Relaxed structures: RbMg4Sb3

A uniaxial stress strained RbMg4Sb3 along [001]. Positive strain is tensile. Indices refer to the conventional cell of the ordered crystal (P4/mmm). The atoms and the rest of the lattice relaxed, so that the only stress is the imposed one.

RbMg4Sb3 (P4/mmm), relaxed in HSE06 (our DFT code):
{"group": "P4/mmm", "cell": {"a": 4.713, "c": 11.314}, "sites": [["Mg", "4i", 0, 0.5, 0.3385], ["Rb", "1a", 0, 0, 0], ["Sb", "1b", 0, 0, 0.5], ["Sb", "2h", 0.5, 0.5, 0.202]]}

RbMg4Sb3 (P4/mmm), relaxed in AM05 (VASP):
{"group": "P4/mmm", "cell": {"a": 4.701, "c": 11.264}, "sites": [["Mg", "4i", 0, 0.5, 0.3378], ["Rb", "1a", 0, 0, 0], ["Sb", "1b", 0, 0, 0.5], ["Sb", "2h", 0.5, 0.5, 0.1982]]}

RbMg4Sb3 (P4/mmm), relaxed in r2SCAN+D4 (our DFT code):
{"group": "P4/mmm", "cell": {"a": 4.696, "c": 11.2}, "sites": [["Mg", "4i", 0, 0.5, 0.3375], ["Rb", "1a", 0, 0, 0], ["Sb", "1b", 0, 0, 0.5], ["Sb", "2h", 0.5, 0.5, 0.1996]]}

RbMg4Sb3 (P4/mmm), relaxed in PBE0 (VASP):
{"group": "P4/mmm", "cell": {"a": 4.7, "c": 11.327}, "sites": [["Mg", "4i", 0, 0.5, 0.3386], ["Rb", "1a", 0, 0, 0], ["Sb", "1b", 0, 0, 0.5], ["Sb", "2h", 0.5, 0.5, 0.2017]]}

RbMg4Sb3 (P4/mmm), -1% uniaxial strain along [001], relaxed in HSE06 (our DFT code):
{"group": "P4/mmm", "cell": {"a": 4.719, "c": 11.201}, "sites": [["Mg", "4i", 0, 0.5, 0.3377], ["Rb", "1a", 0, 0, 0], ["Sb", "1b", 0, 0, 0.5], ["Sb", "2h", 0.5, 0.5, 0.2003]]}

RbMg4Sb3 (P4/mmm), -1% uniaxial strain along [001], relaxed in PBEsol (our DFT code):
{"group": "P4/mmm", "cell": {"a": 4.691, "c": 10.981}, "sites": [["Mg", "4i", 0, 0.5, 0.3349], ["Rb", "1a", 0, 0, 0], ["Sb", "1b", 0, 0, 0.5], ["Sb", "2h", 0.5, 0.5, 0.1925]]}

RbMg4Sb3 (P4/mmm), -1% uniaxial strain along [001], relaxed in r2SCAN (our DFT code):
{"group": "P4/mmm", "cell": {"a": 4.721, "c": 11.169}, "sites": [["Mg", "4i", 0, 0.5, 0.3374], ["Rb", "1a", 0, 0, 0], ["Sb", "1b", 0, 0, 0.5], ["Sb", "2h", 0.5, 0.5, 0.2]]}

RbMg4Sb3 (P4/mmm), -1% uniaxial strain along [001], relaxed in AM05 (VASP):
{"group": "P4/mmm", "cell": {"a": 4.707, "c": 11.151}, "sites": [["Mg", "4i", 0, 0.5, 0.3369], ["Rb", "1a", 0, 0, 0], ["Sb", "1b", 0, 0, 0.5], ["Sb", "2h", 0.5, 0.5, 0.1965]]}

RbMg4Sb3 (P4/mmm), -1% uniaxial strain along [001], relaxed in r2SCAN+D4 (our DFT code):
{"group": "P4/mmm", "cell": {"a": 4.702, "c": 11.088}, "sites": [["Mg", "4i", 0, 0.5, 0.3367], ["Rb", "1a", 0, 0, 0], ["Sb", "1b", 0, 0, 0.5], ["Sb", "2h", 0.5, 0.5, 0.1981]]}

RbMg4Sb3 (P4/mmm), -1% uniaxial strain along [001], relaxed in PBE0 (VASP):
{"group": "P4/mmm", "cell": {"a": 4.706, "c": 11.213}, "sites": [["Mg", "4i", 0, 0.5, 0.3378], ["Rb", "1a", 0, 0, 0], ["Sb", "1b", 0, 0, 0.5], ["Sb", "2h", 0.5, 0.5, 0.2001]]}

RbMg4Sb3 (P4/mmm), -0.5% uniaxial strain along [001], relaxed in HSE06 (our DFT code):
{"group": "P4/mmm", "cell": {"a": 4.716, "c": 11.257}, "sites": [["Mg", "4i", 0, 0.5, 0.3381], ["Rb", "1a", 0, 0, 0], ["Sb", "1b", 0, 0, 0.5], ["Sb", "2h", 0.5, 0.5, 0.2012]]}

RbMg4Sb3 (P4/mmm), -0.5% uniaxial strain along [001], relaxed in PBEsol (our DFT code):
{"group": "P4/mmm", "cell": {"a": 4.687, "c": 11.037}, "sites": [["Mg", "4i", 0, 0.5, 0.3353], ["Rb", "1a", 0, 0, 0], ["Sb", "1b", 0, 0, 0.5], ["Sb", "2h", 0.5, 0.5, 0.1933]]}

RbMg4Sb3 (P4/mmm), -0.5% uniaxial strain along [001], relaxed in r2SCAN (our DFT code):
{"group": "P4/mmm", "cell": {"a": 4.718, "c": 11.226}, "sites": [["Mg", "4i", 0, 0.5, 0.3377], ["Rb", "1a", 0, 0, 0], ["Sb", "1b", 0, 0, 0.5], ["Sb", "2h", 0.5, 0.5, 0.2008]]}

RbMg4Sb3 (P4/mmm), -0.5% uniaxial strain along [001], relaxed in AM05 (VASP):
{"group": "P4/mmm", "cell": {"a": 4.704, "c": 11.207}, "sites": [["Mg", "4i", 0, 0.5, 0.3373], ["Rb", "1a", 0, 0, 0], ["Sb", "1b", 0, 0, 0.5], ["Sb", "2h", 0.5, 0.5, 0.1974]]}

RbMg4Sb3 (P4/mmm), -0.5% uniaxial strain along [001], relaxed in r2SCAN+D4 (our DFT code):
{"group": "P4/mmm", "cell": {"a": 4.699, "c": 11.144}, "sites": [["Mg", "4i", 0, 0.5, 0.3371], ["Rb", "1a", 0, 0, 0], ["Sb", "1b", 0, 0, 0.5], ["Sb", "2h", 0.5, 0.5, 0.1989]]}

RbMg4Sb3 (P4/mmm), -0.5% uniaxial strain along [001], relaxed in PBE0 (VASP):
{"group": "P4/mmm", "cell": {"a": 4.703, "c": 11.27}, "sites": [["Mg", "4i", 0, 0.5, 0.3382], ["Rb", "1a", 0, 0, 0], ["Sb", "1b", 0, 0, 0.5], ["Sb", "2h", 0.5, 0.5, 0.2009]]}

RbMg4Sb3 (P4/mmm), +0.5% uniaxial strain along [001], relaxed in HSE06 (our DFT code):
{"group": "P4/mmm", "cell": {"a": 4.71, "c": 11.371}, "sites": [["Mg", "4i", 0, 0.5, 0.3389], ["Rb", "1a", 0, 0, 0], ["Sb", "1b", 0, 0, 0.5], ["Sb", "2h", 0.5, 0.5, 0.2028]]}

RbMg4Sb3 (P4/mmm), +0.5% uniaxial strain along [001], relaxed in PBEsol (our DFT code):
{"group": "P4/mmm", "cell": {"a": 4.681, "c": 11.148}, "sites": [["Mg", "4i", 0, 0.5, 0.336], ["Rb", "1a", 0, 0, 0], ["Sb", "1b", 0, 0, 0.5], ["Sb", "2h", 0.5, 0.5, 0.1949]]}

RbMg4Sb3 (P4/mmm), +0.5% uniaxial strain along [001], relaxed in r2SCAN (our DFT code):
{"group": "P4/mmm", "cell": {"a": 4.712, "c": 11.339}, "sites": [["Mg", "4i", 0, 0.5, 0.3385], ["Rb", "1a", 0, 0, 0], ["Sb", "1b", 0, 0, 0.5], ["Sb", "2h", 0.5, 0.5, 0.2024]]}

RbMg4Sb3 (P4/mmm), +0.5% uniaxial strain along [001], relaxed in AM05 (VASP):
{"group": "P4/mmm", "cell": {"a": 4.698, "c": 11.32}, "sites": [["Mg", "4i", 0, 0.5, 0.3382], ["Rb", "1a", 0, 0, 0], ["Sb", "1b", 0, 0, 0.5], ["Sb", "2h", 0.5, 0.5, 0.1991]]}

RbMg4Sb3 (P4/mmm), +0.5% uniaxial strain along [001], relaxed in r2SCAN+D4 (our DFT code):
{"group": "P4/mmm", "cell": {"a": 4.692, "c": 11.256}, "sites": [["Mg", "4i", 0, 0.5, 0.3378], ["Rb", "1a", 0, 0, 0], ["Sb", "1b", 0, 0, 0.5], ["Sb", "2h", 0.5, 0.5, 0.2004]]}

RbMg4Sb3 (P4/mmm), +0.5% uniaxial strain along [001], relaxed in PBE0 (VASP):
{"group": "P4/mmm", "cell": {"a": 4.697, "c": 11.383}, "sites": [["Mg", "4i", 0, 0.5, 0.339], ["Rb", "1a", 0, 0, 0], ["Sb", "1b", 0, 0, 0.5], ["Sb", "2h", 0.5, 0.5, 0.2025]]}

RbMg4Sb3 (P4/mmm), +1% uniaxial strain along [001], relaxed in HSE06 (our DFT code):
{"group": "P4/mmm", "cell": {"a": 4.708, "c": 11.427}, "sites": [["Mg", "4i", 0, 0.5, 0.3394], ["Rb", "1a", 0, 0, 0], ["Sb", "1b", 0, 0, 0.5], ["Sb", "2h", 0.5, 0.5, 0.2037]]}

RbMg4Sb3 (P4/mmm), +1% uniaxial strain along [001], relaxed in PBEsol (our DFT code):
{"group": "P4/mmm", "cell": {"a": 4.677, "c": 11.203}, "sites": [["Mg", "4i", 0, 0.5, 0.3364], ["Rb", "1a", 0, 0, 0], ["Sb", "1b", 0, 0, 0.5], ["Sb", "2h", 0.5, 0.5, 0.1958]]}

RbMg4Sb3 (P4/mmm), +1% uniaxial strain along [001], relaxed in r2SCAN (our DFT code):
{"group": "P4/mmm", "cell": {"a": 4.709, "c": 11.395}, "sites": [["Mg", "4i", 0, 0.5, 0.3389], ["Rb", "1a", 0, 0, 0], ["Sb", "1b", 0, 0, 0.5], ["Sb", "2h", 0.5, 0.5, 0.2032]]}

RbMg4Sb3 (P4/mmm), +1% uniaxial strain along [001], relaxed in AM05 (VASP):
{"group": "P4/mmm", "cell": {"a": 4.695, "c": 11.376}, "sites": [["Mg", "4i", 0, 0.5, 0.3386], ["Rb", "1a", 0, 0, 0], ["Sb", "1b", 0, 0, 0.5], ["Sb", "2h", 0.5, 0.5, 0.2]]}

RbMg4Sb3 (P4/mmm), +1% uniaxial strain along [001], relaxed in r2SCAN+D4 (our DFT code):
{"group": "P4/mmm", "cell": {"a": 4.69, "c": 11.312}, "sites": [["Mg", "4i", 0, 0.5, 0.3382], ["Rb", "1a", 0, 0, 0], ["Sb", "1b", 0, 0, 0.5], ["Sb", "2h", 0.5, 0.5, 0.2012]]}

RbMg4Sb3 (P4/mmm), +1% uniaxial strain along [001], relaxed in PBE0 (VASP):
{"group": "P4/mmm", "cell": {"a": 4.695, "c": 11.44}, "sites": [["Mg", "4i", 0, 0.5, 0.3394], ["Rb", "1a", 0, 0, 0], ["Sb", "1b", 0, 0, 0.5], ["Sb", "2h", 0.5, 0.5, 0.2034]]}

RbMg4Sb3 (P4/mmm), +1% uniaxial strain along [001], other dimensions held, relaxed in HSE06 (our DFT code):
{"group": "P4/mmm", "cell": {"a": 4.713, "c": 11.427}, "sites": [["Mg", "4i", 0, 0.5, 0.3395], ["Rb", "1a", 0, 0, 0], ["Sb", "1b", 0, 0, 0.5], ["Sb", "2h", 0.5, 0.5, 0.204]]}

RbMg4Sb3 (P4/mmm), +1% uniaxial strain along [001], other dimensions held, relaxed in PBEsol (our DFT code):
{"group": "P4/mmm", "cell": {"a": 4.684, "c": 11.203}, "sites": [["Mg", "4i", 0, 0.5, 0.3365], ["Rb", "1a", 0, 0, 0], ["Sb", "1b", 0, 0, 0.5], ["Sb", "2h", 0.5, 0.5, 0.1961]]}

RbMg4Sb3 (P4/mmm), +1% uniaxial strain along [001], other dimensions held, relaxed in r2SCAN (our DFT code):
{"group": "P4/mmm", "cell": {"a": 4.714, "c": 11.395}, "sites": [["Mg", "4i", 0, 0.5, 0.339], ["Rb", "1a", 0, 0, 0], ["Sb", "1b", 0, 0, 0.5], ["Sb", "2h", 0.5, 0.5, 0.2035]]}

RbMg4Sb3 (P4/mmm), +1% uniaxial strain along [001], other dimensions held, relaxed in AM05 (VASP):
{"group": "P4/mmm", "cell": {"a": 4.7, "c": 11.376}, "sites": [["Mg", "4i", 0, 0.5, 0.3387], ["Rb", "1a", 0, 0, 0], ["Sb", "1b", 0, 0, 0.5], ["Sb", "2h", 0.5, 0.5, 0.2003]]}

RbMg4Sb3 (P4/mmm), +1% uniaxial strain along [001], other dimensions held, relaxed in r2SCAN+D4 (our DFT code):
{"group": "P4/mmm", "cell": {"a": 4.696, "c": 11.312}, "sites": [["Mg", "4i", 0, 0.5, 0.3383], ["Rb", "1a", 0, 0, 0], ["Sb", "1b", 0, 0, 0.5], ["Sb", "2h", 0.5, 0.5, 0.2015]]}

RbMg4Sb3 (P4/mmm), +1% uniaxial strain along [001], other dimensions held, relaxed in PBE0 (VASP):
{"group": "P4/mmm", "cell": {"a": 4.7, "c": 11.44}, "sites": [["Mg", "4i", 0, 0.5, 0.3395], ["Rb", "1a", 0, 0, 0], ["Sb", "1b", 0, 0, 0.5], ["Sb", "2h", 0.5, 0.5, 0.2036]]}
